Relaxed structures from a DFT study of an O vacancy near the interface of SiO2 on Si(111)

They can include metastable forms and reference structures, such as a clean host or a free molecule. Learned potentials proposed many of the starting structures, and made any amorphous part.

A periodic cell (H6O84Si182, charge +2), relaxed in r2SCAN:
272
Lattice="11.5491 0 0 0 13.3358 0 -0.2515 0.7446 30.4363" pbc="T T T"
Si 9.582 3.68 0.601
Si 9.542 10.273 0.631
Si 11.465 0.317 0.702
Si 1.948 3.506 0.748
Si 0.022 6.986 0.693
Si 3.767 7.042 0.697
Si 1.855 10.335 0.701
Si 5.614 10.367 0.682
Si 3.796 0.459 0.81
Si 5.651 3.663 0.811
Si 7.617 6.931 0.783
Si 7.639 0.325 1.153
Si 1.902 5.796 1.42
Si 9.607 5.884 1.448
Si 7.577 9.213 1.382
Si 1.871 12.564 1.449
Si 11.47 2.54 1.459
Si 7.647 2.612 1.462
Si 5.662 5.894 1.529
Si 3.745 9.23 1.541
Si 11.482 9.21 1.467
Si 5.653 12.549 1.532
Si 9.59 12.477 1.49
Si 3.814 2.567 1.771
Si 11.477 2.53 3.833
Si 1.876 5.823 3.802
Si 9.587 5.855 3.813
Si 7.613 9.194 3.776
Si 11.473 9.188 3.824
Si 1.857 12.544 3.823
Si 7.645 2.526 3.871
Si 5.684 5.873 3.874
Si 3.772 9.198 3.879
Si 5.699 12.535 3.918
Si 9.549 12.512 3.88
Si 3.79 2.541 4.058
Si 9.565 1.407 4.634
Si 11.494 4.745 4.624
Si 7.64 4.775 4.606
Si 1.843 8.053 4.6
Si 5.705 8.096 4.637
Si 9.539 8.083 4.596
Si 7.624 11.389 4.634
Si 11.496 11.403 4.623
Si 1.829 1.403 4.675
Si 5.731 1.411 4.702
Si 3.778 4.779 4.712
Si 3.753 11.417 4.659
Si 1.839 1.388 7.03
Si 5.729 1.39 7.047
Si 9.561 1.393 6.998
Si -0.056 4.735 6.98
Si 7.644 4.739 6.97
Si 3.784 4.75 7.043
Si 1.854 8.051 6.959
Si 5.713 8.075 6.992
Si 9.552 8.065 6.97
Si 3.778 11.406 7.02
Si 7.636 11.384 6.998
Si 11.477 11.399 6.986
Si 3.78 0.289 7.806
Si 7.647 0.264 7.791
Si 11.466 0.269 7.805
Si 1.853 3.62 7.785
Si 5.726 3.629 7.768
Si 9.562 3.624 7.751
Si 3.781 6.971 7.784
Si 7.63 6.959 7.777
Si 11.481 6.956 7.762
Si 1.843 10.266 7.759
Si 5.705 10.288 7.788
Si 9.562 10.278 7.782
Si 7.642 0.25 10.144
Si 1.859 3.608 10.134
Si 5.74 3.61 10.115
Si 9.564 3.613 10.104
Si -0.053 6.945 10.124
Si 3.787 6.945 10.132
Si 7.632 6.943 10.142
Si 1.839 10.25 10.12
Si 5.712 10.274 10.145
Si 9.566 10.272 10.15
Si 3.786 0.274 10.169
Si 11.463 0.253 10.163
Si -0.078 2.492 10.89
Si 3.806 2.525 10.89
Si 7.657 2.477 10.89
Si 1.869 5.826 10.92
Si 5.7 5.818 10.917
Si 9.57 5.838 10.886
Si 3.774 9.163 10.9
Si 7.641 9.168 10.931
Si 1.849 12.463 10.9
Si 5.713 12.486 10.944
Si -0.08 9.145 10.964
Si 9.539 12.481 10.978
Si -0.07 2.481 13.233
Si 3.826 2.537 13.235
Si 7.677 2.457 13.241
Si 9.588 5.83 13.232
Si 3.769 9.148 13.244
Si 1.847 12.435 13.247
Si 1.885 5.811 13.282
Si 5.698 5.792 13.277
Si -0.09 9.124 13.347
Si 7.649 9.157 13.293
Si 5.714 12.471 13.308
Si 9.519 12.475 13.354
Si 1.898 1.364 13.846
Si 7.673 4.69 13.938
Si 5.724 1.389 14.004
Si -0.053 4.698 14.017
Si 5.705 8.034 13.966
Si 9.588 1.377 14.121
Si 1.873 8.023 14.075
Si 3.778 11.348 14.057
Si -0.1 11.364 14.088
Si 3.779 4.72 14.181
Si 9.515 7.998 14.153
Si 7.598 11.342 14.195
Si 1.946 1.335 16.13
Si 5.724 1.371 16.339
Si 7.701 4.632 16.251
Si 5.694 8.014 16.285
Si -0.028 4.7 16.36
Si 1.884 8.004 16.433
Si 3.749 11.318 16.413
Si 11.404 11.344 16.448
Si 9.625 1.379 16.514
Si 3.787 4.706 16.622
Si 9.466 7.915 16.556
Si 7.556 11.3 16.614
Si 3.808 13.566 17.045
Si 1.812 3.457 17.124
Si 5.809 3.586 17.128
Si 1.781 10.236 17.137
Si 0.097 13.606 17.084
Si 7.621 13.613 17.145
Si 9.621 3.645 17.238
Si 7.428 6.743 17.196
Si -0.046 6.9 17.19
Si 3.858 7.009 17.318
Si 5.569 10.119 17.308
Si 9.51 10.147 17.293
H 3.771 13.633 18.526
O 0.606 0.464 18.661
O 1.486 3.051 18.71
O 6.163 3.762 18.743
O 6.861 6.377 18.739
O 7.422 0.498 18.773
O 1.674 10.242 18.775
O 9.728 3.861 18.886
O 4.153 7.365 18.931
O 5.271 9.783 18.924
O 9.597 9.963 18.945
Si 1.212 1.689 19.534
Si 0.164 6.75 19.518
Si 6.542 5.051 19.65
H 1.187 5.746 19.891
Si 4.574 8.642 19.875
O 10.243 6.218 20.073
O 0.632 8.196 20.149
O 7.954 11.637 20.103
Si 8.038 13.245 20.122
Si 9.504 4.77 20.216
Si 1.651 9.469 20.185
O 2.584 1.264 20.279
Si 8.922 10.365 20.35
O 9.564 13.726 20.295
O 7.909 4.83 20.483
O 3.181 9.102 20.566
O 0.126 1.923 20.708
O 5.276 5.126 20.696
O 8.029 9.187 20.993
O 5.589 8.357 21.137
O 1.145 10.526 21.291
Si 10.681 0.829 21.365
O 10.057 10.722 21.422
O 7.21 13.813 21.363
O 4.786 1.5 21.605
O 10.088 4.098 21.554
Si 3.18 1.584 21.727
O -0.047 12.862 21.828
Si 6.796 9.025 22.018
Si -0.094 11.256 21.993
Si 6.001 0.757 22.339
O 2.772 3.07 22.272
Si 5.206 5.381 22.282
O 10.04 1.654 22.616
O 6.56 6.185 22.558
O 1.383 6.751 22.64
O 6.28 10.43 22.626
Si 10.398 3.222 22.845
O 3.902 6.186 22.794
O 2.628 13.862 22.828
H 0.696 7.348 22.941
O 5.467 12.788 23.085
O 0.362 3.422 23.294
O 5.505 4.08 23.25
O 7.364 8.305 23.409
O 6.596 1.716 23.512
Si 1.92 3.401 23.626
O -0.042 10.895 23.556
Si 2.532 6.286 23.678
Si 5.981 11.454 23.816
Si 6.964 6.842 23.949
O 9.522 3.739 24.111
Si 6 2.971 24.259
O 2.343 4.797 24.266
Si 2.243 0.706 24.394
O 0.742 13.536 24.64
O 2.236 2.28 24.742
O 8.063 5.851 24.657
O 4.802 11.018 24.829
O 7.29 11.732 24.752
Si 0.692 10.614 24.947
O 2.268 10.933 24.948
H 9.844 13.124 24.852
O 5.697 6.855 24.971
O 2.434 7.194 25.029
Si 8.623 4.45 25.189
O 0.591 9.039 25.233
O 4.837 2.712 25.325
O 3.34 13.276 25.296
O 7.376 3.207 25.403
Si 3.531 11.692 25.573
Si 11.088 13.058 25.611
Si 1.509 8.013 26.077
O -0.038 11.547 26.055
Si 7.513 12.19 26.285
O 7.533 13.839 26.286
Si 5.65 6.405 26.529
O 9.249 4.629 26.652
O 5.581 4.799 26.673
Si 7.387 2.002 26.794
Si 4.918 3.339 26.827
O 10.958 0.675 26.907
O 8.886 11.562 26.88
O 0.377 7.242 26.971
O 7.042 6.944 27.109
O 2.504 8.746 27.132
O 3.732 11.554 27.178
O 4.367 6.94 27.302
O 6.33 11.7 27.254
O 6.009 2.35 27.535
O 3.554 3.353 27.616
O 8.582 2.42 27.745
O 10.567 9.501 27.704
O 11.04 3.134 27.922
O 7.989 9.333 27.92
O 4.992 9.397 27.865
O 1.606 1.667 27.99
Si 9.55 3.717 27.966
O 9.456 7.162 28.019
Si 10.887 7.924 28.023
Si 3.811 8.292 27.974
Si 9.227 10.393 27.966
Si 5.05 11.016 27.956
Si 0.004 1.595 28.074
Si 7.945 7.728 28.165
Si 2.673 2.613 28.744
O 9.236 4.435 29.366
O 9.322 11.101 29.416
O 11.073 0.997 29.493
O -0.033 7.777 29.495
O 3.439 7.965 29.498
O 5.101 11.41 29.514
O 3.595 1.62 29.638
O 1.948 3.785 29.602
O 7.281 7.443 29.593
H 1.638 11.044 29.645
H 5.304 4.358 29.758

A periodic cell (H6O84Si182, charge +2), relaxed in r2SCAN:
272
Lattice="11.5491 0 0 0 13.3358 0 -0.2515 0.7446 30.4363" pbc="T T T"
Si 7.581 0.274 0.351
Si 11.435 0.288 0.644
Si 9.53 3.642 0.558
Si 9.585 10.286 0.618
Si 5.606 10.359 0.633
Si 3.753 0.395 0.736
Si 1.934 3.455 0.703
Si 0.01 6.903 0.697
Si 3.723 6.919 0.71
Si 1.841 10.287 0.674
Si 5.66 3.621 0.776
Si 7.607 6.851 0.815
Si 7.632 2.46 1.334
Si 7.596 9.179 1.298
Si 9.483 12.527 1.346
Si 11.452 2.512 1.423
Si 1.84 12.525 1.422
Si 5.709 12.573 1.39
Si 1.878 5.721 1.484
Si 9.607 5.821 1.488
Si 3.755 9.165 1.459
Si 11.488 9.151 1.452
Si 5.65 5.831 1.562
Si 3.818 2.515 1.713
Si 7.631 2.478 3.729
Si 7.611 9.17 3.703
Si 9.515 12.507 3.726
Si 11.461 2.499 3.793
Si 1.855 5.782 3.837
Si 9.576 5.816 3.83
Si 3.77 9.161 3.809
Si 11.468 9.152 3.8
Si 1.837 12.504 3.784
Si 5.7 12.525 3.763
Si 5.674 5.833 3.887
Si 3.779 2.497 4.001
Si 1.822 1.372 4.64
Si 5.743 1.377 4.638
Si 9.543 1.378 4.574
Si 7.635 4.701 4.573
Si 11.483 4.7 4.641
Si 1.85 8.033 4.586
Si 5.712 8.076 4.601
Si 9.531 8.06 4.576
Si 3.776 11.401 4.575
Si 7.617 11.382 4.553
Si 11.451 11.395 4.553
Si 3.774 4.73 4.709
Si 9.543 1.372 6.939
Si 7.632 4.708 6.934
Si 1.851 8.037 6.939
Si 9.539 8.05 6.946
Si 3.773 11.387 6.944
Si 7.624 11.372 6.923
Si 11.456 11.383 6.92
Si 1.828 1.366 6.994
Si 5.721 1.368 6.984
Si 3.775 4.719 7.033
Si 11.479 4.707 6.983
Si 5.709 8.062 6.958
Si 9.549 3.597 7.74
Si 11.477 6.944 7.745
Si 1.837 10.267 7.717
Si 9.549 10.273 7.748
Si 7.641 0.247 7.754
Si 3.78 0.269 7.767
Si 11.452 0.253 7.767
Si 1.849 3.595 7.784
Si 5.725 3.6 7.754
Si 7.624 6.933 7.753
Si 3.784 6.954 7.762
Si 5.705 10.284 7.75
Si 3.777 0.266 10.134
Si 1.85 3.595 10.128
Si 5.731 3.598 10.098
Si 9.55 3.6 10.089
Si -0.061 6.937 10.105
Si 3.783 6.936 10.109
Si 7.623 6.933 10.121
Si 1.829 10.249 10.079
Si 5.705 10.273 10.11
Si 9.553 10.269 10.117
Si 7.63 13.579 10.107
Si 11.448 13.582 10.127
Si -0.086 2.484 10.886
Si 3.806 2.517 10.89
Si 7.65 2.468 10.887
Si 1.87 5.822 10.914
Si 5.698 5.811 10.915
Si 9.568 5.83 10.88
Si -0.082 9.147 10.94
Si 3.77 9.163 10.874
Si 7.636 9.165 10.914
Si 1.841 12.463 10.879
Si 5.711 12.487 10.93
Si 9.531 12.48 10.961
Si -0.082 2.483 13.228
Si 3.817 2.542 13.236
Si 7.663 2.459 13.234
Si 9.584 5.83 13.228
Si 3.765 9.152 13.217
Si 1.831 12.44 13.225
Si 1.881 5.814 13.277
Si 5.69 5.793 13.277
Si -0.097 9.127 13.322
Si 7.64 9.163 13.278
Si 5.708 12.483 13.295
Si 9.501 12.484 13.335
Si 1.893 1.369 13.851
Si 5.722 1.402 14.03
Si -0.048 4.702 14.031
Si 7.675 4.695 13.953
Si 5.702 8.043 13.97
Si 3.774 11.358 14.033
Si 9.579 1.387 14.128
Si 1.878 8.035 14.072
Si 9.516 8.009 14.145
Si -0.113 11.369 14.078
Si 3.778 4.729 14.206
Si 7.595 11.351 14.2
Si 1.928 1.339 16.133
Si 7.7 4.648 16.267
Si 5.693 8.036 16.291
Si 5.709 1.405 16.369
Si -0.019 4.716 16.377
Si 1.883 8.03 16.429
Si 3.741 11.339 16.378
Si 11.369 11.352 16.433
Si 9.6 1.407 16.518
Si 9.472 7.931 16.542
Si 7.548 11.327 16.621
Si 3.774 4.732 16.657
Si 1.775 10.276 17.119
Si 0.073 13.614 17.078
Si 3.802 13.58 17.051
Si 1.816 3.45 17.17
Si 5.815 3.631 17.182
Si 7.448 6.776 17.205
Si -0.033 6.927 17.197
Si 7.611 13.643 17.187
Si 9.636 3.679 17.276
Si 5.564 10.155 17.309
Si 9.496 10.151 17.331
Si 3.867 7.057 17.364
H 3.757 13.613 18.53
O 1.501 2.997 18.735
O 6.907 6.438 18.747
O 1.664 10.323 18.745
O 0.539 13.785 18.652
O 7.413 0.526 18.803
O 6.169 3.843 18.783
O 9.763 3.907 18.909
O 5.25 9.859 18.917
O 4.165 7.449 18.959
O 9.559 9.929 18.969
Si 0.173 6.834 19.534
Si 1.176 1.635 19.564
Si 6.574 5.134 19.696
H 1.22 5.853 19.902
Si 4.553 8.746 19.91
O 10.256 6.286 20.056
O 0.599 8.307 20.117
O 7.954 11.647 20.056
Si 1.617 9.58 20.176
Si 8.02 13.255 20.162
O 2.522 1.096 20.264
Si 9.55 4.823 20.252
O 9.54 13.751 20.336
Si 8.901 10.377 20.385
O 7.953 4.879 20.493
O 3.142 9.203 20.549
O 0.09 1.92 20.714
O 5.316 5.295 20.712
O 8.012 9.224 21.075
O 5.541 8.55 21.196
O 1.113 10.673 21.238
Si 10.613 0.899 21.44
O 10.046 10.77 21.428
O 7.199 13.773 21.413
O 4.772 1.419 21.497
O 10.191 4.195 21.574
Si 3.175 1.479 21.685
Si -0.123 11.32 22.034
O -0.143 12.933 21.965
O 2.716 2.977 22.113
Si 6.758 9.173 22.106
Si 5.181 5.452 22.326
Si 6.006 0.867 22.371
O 9.947 1.788 22.625
O 1.39 6.872 22.566
O 6.636 6.04 22.695
O 3.934 6.412 22.747
O 6.47 10.653 22.702
O 2.676 13.784 22.839
Si 10.437 3.323 22.904
H 0.614 7.288 22.948
O 5.072 4.074 23.177
O 5.502 12.96 23.238
O 0.429 3.283 23.29
O 6.579 1.97 23.383
Si 2 3.37 23.523
O 7.123 8.361 23.474
Si 2.538 6.35 23.59
O -0.013 10.851 23.561
Si 6.062 11.627 23.926
Si 7.026 6.846 24.026
O 2.374 4.822 24.051
Si 5.992 3.217 24.197
O 9.732 4.004 24.174
Si 2.32 0.709 24.408
O 2.453 2.3 24.652
O 8.421 6.295 24.67
O 0.79 13.632 24.678
O 7.236 4.024 24.783
O 4.843 11.024 24.791
H 9.893 13.075 24.827
O 2.306 10.857 24.912
O 2.387 7.162 24.993
Si 0.721 10.582 24.963
O 7.273 12.016 24.957
Si 8.641 4.726 25.088
O 5.783 6.57 25.054
O 0.569 9.021 25.297
O 3.336 13.219 25.354
O 5.137 2.743 25.486
Si 3.556 11.627 25.56
Si 11.132 13.072 25.601
Si 1.469 7.93 26.074
O 0.04 11.568 26.051
Si 5.732 6.258 26.645
Si 7.501 11.987 26.566
O 9.009 4.572 26.656
O 0.35 7.102 26.933
O 8.926 11.272 26.873
O 10.926 13.992 26.906
Si 5.161 3.239 27.024
O 5.861 4.704 27.073
O 7.003 7.096 27.147
O 2.461 8.578 27.184
O 6.356 11.069 27.205
O 3.753 11.378 27.154
O 4.347 6.764 27.274
O 7.444 13.426 27.316
O 3.671 3.352 27.614
O 1.571 1.813 27.819
O 10.927 3.168 27.804
O 10.647 9.357 27.768
Si 9.405 3.685 27.944
Si -0.024 1.674 27.986
O 5.943 2.171 27.959
O 8.52 2.34 28.038
O 9.462 7.033 28.024
Si 10.904 7.761 28.032
Si 3.721 8.03 28.034
Si 5.001 10.772 27.987
Si 9.335 10.264 28.067
O 4.84 9.178 28.16
Si 7.286 1.348 28.333
Si 7.977 7.622 28.281
O 8.105 9.232 28.325
Si 2.67 2.65 28.648
O 9.248 4.494 29.346
O 11.159 1.075 29.444
O 9.516 11.136 29.419
O -0.014 7.583 29.508
O 3.291 7.581 29.519
O 5.107 11.406 29.467
O 3.452 1.565 29.581
O 1.95 3.811 29.551
H 1.594 11.006 29.618
H 5.228 4.406 29.736
O 7.304 7.166 29.666

A periodic cell (H6O84Si182, charge +1, net moment 1 μB), relaxed in r2SCAN:
272
Lattice="11.5491 0 0 0 13.3358 0 -0.2515 0.7446 30.4363" pbc="T T T"
Si 9.553 3.668 0.613
Si 9.55 10.302 0.642
Si 11.449 0.298 0.71
Si 0.019 6.987 0.708
Si 3.77 7.042 0.713
Si 1.855 10.336 0.72
Si 5.61 10.393 0.695
Si 7.633 0.314 0.787
Si 3.811 0.439 0.814
Si 1.945 3.495 0.76
Si 5.675 3.655 0.811
Si 7.616 6.94 0.796
Si 1.901 5.792 1.421
Si 7.578 9.226 1.379
Si 11.459 2.533 1.455
Si 7.644 2.551 1.454
Si 5.666 5.885 1.533
Si 9.603 5.878 1.451
Si 3.751 9.232 1.548
Si 11.477 9.213 1.474
Si 9.543 12.506 1.478
Si 1.87 12.57 1.454
Si 5.699 12.576 1.519
Si 3.824 2.56 1.762
Si 7.647 2.537 3.831
Si 11.472 2.525 3.83
Si 1.877 5.825 3.804
Si 9.583 5.856 3.817
Si 7.614 9.204 3.774
Si 11.473 9.196 3.831
Si 1.857 12.54 3.828
Si 9.555 12.51 3.841
Si 5.689 5.872 3.879
Si 3.774 9.206 3.885
Si 5.694 12.537 3.878
Si 3.798 2.535 4.051
Si 9.554 1.402 4.618
Si 11.492 4.743 4.618
Si 7.642 4.763 4.609
Si 1.844 8.057 4.599
Si 5.708 8.097 4.633
Si 9.538 8.086 4.593
Si 7.624 11.405 4.619
Si 11.485 11.414 4.624
Si 1.831 1.405 4.667
Si 5.745 1.408 4.686
Si 3.78 4.774 4.705
Si 3.764 11.427 4.659
Si 1.84 1.389 7.023
Si 5.732 1.39 7.029
Si 9.558 1.393 6.981
Si -0.058 4.735 6.975
Si 3.785 4.749 7.038
Si 7.644 4.747 6.967
Si 1.855 8.054 6.959
Si 5.715 8.078 6.99
Si 9.55 8.069 6.968
Si 3.774 11.406 7.015
Si 7.636 11.389 6.981
Si 11.482 11.398 6.982
Si 9.56 3.623 7.745
Si 3.783 0.291 7.799
Si 7.647 0.266 7.785
Si 11.463 0.271 7.797
Si 1.852 3.621 7.78
Si 5.728 3.627 7.762
Si 3.782 6.971 7.779
Si 7.63 6.961 7.778
Si 11.48 6.958 7.758
Si 1.843 10.269 7.764
Si 5.707 10.293 7.781
Si 9.56 10.284 7.776
Si 7.642 0.251 10.136
Si 1.859 3.609 10.129
Si 5.74 3.61 10.108
Si 9.563 3.613 10.097
Si -0.054 6.946 10.12
Si 3.788 6.946 10.128
Si 7.632 6.948 10.142
Si 1.839 10.249 10.12
Si 5.712 10.275 10.139
Si 9.565 10.274 10.144
Si 3.786 0.276 10.162
Si 11.463 0.255 10.155
Si -0.079 2.493 10.887
Si 3.806 2.526 10.887
Si 7.657 2.477 10.887
Si 1.869 5.827 10.916
Si 5.7 5.819 10.914
Si 9.569 5.837 10.884
Si 3.774 9.164 10.899
Si 7.641 9.171 10.931
Si 1.849 12.465 10.896
Si 5.713 12.488 10.94
Si -0.081 9.146 10.962
Si 9.539 12.483 10.974
Si -0.07 2.481 13.23
Si 3.825 2.538 13.232
Si 7.676 2.458 13.237
Si 9.587 5.83 13.23
Si 3.771 9.147 13.242
Si 1.847 12.436 13.242
Si 1.884 5.812 13.279
Si 5.698 5.793 13.274
Si -0.092 9.124 13.345
Si 7.649 9.158 13.293
Si 5.713 12.472 13.304
Si 9.519 12.476 13.35
Si 1.898 1.365 13.846
Si 7.672 4.691 13.938
Si 5.724 1.39 14.003
Si -0.054 4.699 14.016
Si 5.705 8.034 13.967
Si 9.587 1.378 14.119
Si 1.873 8.023 14.073
Si 3.777 11.348 14.055
Si -0.101 11.365 14.086
Si 3.778 4.72 14.179
Si 9.514 7.999 14.154
Si 7.597 11.344 14.193
Si 1.945 1.335 16.13
Si 5.724 1.372 16.339
Si 7.699 4.633 16.253
Si 5.694 8.013 16.286
Si -0.029 4.699 16.36
Si 1.884 8.004 16.432
Si 3.748 11.317 16.411
Si 11.404 11.344 16.447
Si 9.625 1.379 16.513
Si 3.787 4.706 16.621
Si 9.464 7.916 16.558
Si 7.554 11.301 16.613
Si 3.808 13.566 17.045
Si 1.812 3.457 17.125
Si 5.808 3.587 17.131
Si 1.78 10.236 17.138
Si 0.097 13.606 17.084
Si 7.62 13.613 17.147
Si 9.619 3.645 17.239
Si 7.427 6.744 17.201
Si -0.047 6.9 17.191
Si 3.857 7.009 17.319
Si 5.568 10.118 17.308
Si 9.508 10.15 17.295
H 3.771 13.632 18.526
O 0.605 0.462 18.664
O 1.485 3.05 18.713
O 6.159 3.762 18.748
O 6.859 6.376 18.745
O 7.423 0.496 18.776
O 1.673 10.241 18.777
O 9.727 3.859 18.889
O 4.152 7.364 18.934
O 5.27 9.784 18.927
O 9.595 9.973 18.948
Si 1.212 1.687 19.535
Si 0.163 6.749 19.517
Si 6.54 5.05 19.654
H 1.185 5.744 19.894
Si 4.573 8.642 19.877
O 10.242 6.216 20.076
O 7.95 11.64 20.118
Si 8.037 13.248 20.127
Si 9.503 4.768 20.219
O 0.631 8.194 20.152
Si 1.65 9.468 20.186
O 2.584 1.262 20.279
O 9.565 13.724 20.298
Si 8.919 10.367 20.355
O 7.908 4.828 20.487
O 3.18 9.102 20.568
O 0.128 1.919 20.711
O 5.276 5.124 20.703
O 8.028 9.184 20.993
O 5.587 8.358 21.14
O 1.142 10.524 21.292
Si 10.682 0.827 21.369
O 10.055 10.719 21.429
O 7.213 13.827 21.366
O 4.786 1.5 21.606
O 10.087 4.095 21.556
Si 3.18 1.583 21.729
O -0.049 12.858 21.833
Si 6.797 9.023 22.021
Si -0.096 11.252 22
Si 6.002 0.761 22.344
O 2.77 3.068 22.272
Si 5.206 5.378 22.291
O 10.039 1.653 22.618
O 6.558 6.187 22.563
O 1.383 6.754 22.648
O 6.285 10.429 22.627
O 3.9 6.183 22.801
O 2.629 13.859 22.827
Si 10.395 3.222 22.851
H 0.7 7.353 22.956
O 5.471 12.784 23.078
O 0.361 3.419 23.294
O 5.505 4.078 23.257
O 7.365 8.303 23.41
O 6.589 1.716 23.52
Si 1.919 3.397 23.628
O -0.041 10.888 23.56
Si 2.531 6.284 23.687
Si 5.985 11.454 23.818
Si 6.964 6.841 23.957
O 9.52 3.74 24.113
Si 6.002 2.973 24.274
O 2.339 4.793 24.267
Si 2.244 0.701 24.396
O 0.745 13.53 24.638
O 2.237 2.275 24.739
O 8.064 5.849 24.658
O 4.801 11.015 24.821
O 7.292 11.735 24.753
O 2.27 10.932 24.944
H 9.849 13.121 24.856
O 5.698 6.856 24.977
O 2.43 7.188 25.038
Si 0.694 10.611 24.954
Si 8.621 4.448 25.198
O 0.596 9.036 25.237
O 4.835 2.716 25.336
O 3.346 13.271 25.292
O 7.376 3.208 25.405
Si 3.534 11.687 25.575
Si 11.092 13.06 25.619
Si 1.507 8.009 26.09
O -0.032 11.548 26.059
Si 7.513 12.186 26.292
O 7.529 13.836 26.289
Si 5.651 6.407 26.539
O 9.251 4.632 26.654
O 5.588 4.801 26.673
Si 7.389 1.993 26.812
Si 4.921 3.343 26.841
O 10.966 0.683 26.905
O 8.887 11.558 26.881
O 0.371 7.24 26.977
O 7.041 6.95 27.113
O 2.503 8.741 27.141
O 3.733 11.547 27.176
O 6.324 11.691 27.247
O 4.361 6.936 27.304
O 6.012 2.352 27.542
O 3.558 3.361 27.627
O 8.597 2.419 27.735
O 10.565 9.498 27.699
O 11.045 3.139 27.918
O 7.989 9.334 27.921
O 4.992 9.39 27.853
O 1.613 1.678 27.973
Si 9.555 3.72 27.974
O 9.452 7.162 28.023
Si 10.884 7.924 28.035
Si 3.812 8.288 27.985
Si 9.229 10.393 27.976
Si 5.05 11.009 27.962
Si 0.012 1.602 28.079
Si 7.942 7.732 28.177
Si 2.674 2.612 28.754
O 9.235 4.437 29.367
O 9.331 11.099 29.419
O 11.089 0.999 29.492
O -0.037 7.781 29.503
O 3.447 7.966 29.507
O 5.095 11.396 29.514
O 3.589 1.611 29.637
O 1.942 3.781 29.607
O 7.277 7.447 29.6
H 1.638 11.04 29.663
H 5.289 4.37 29.758
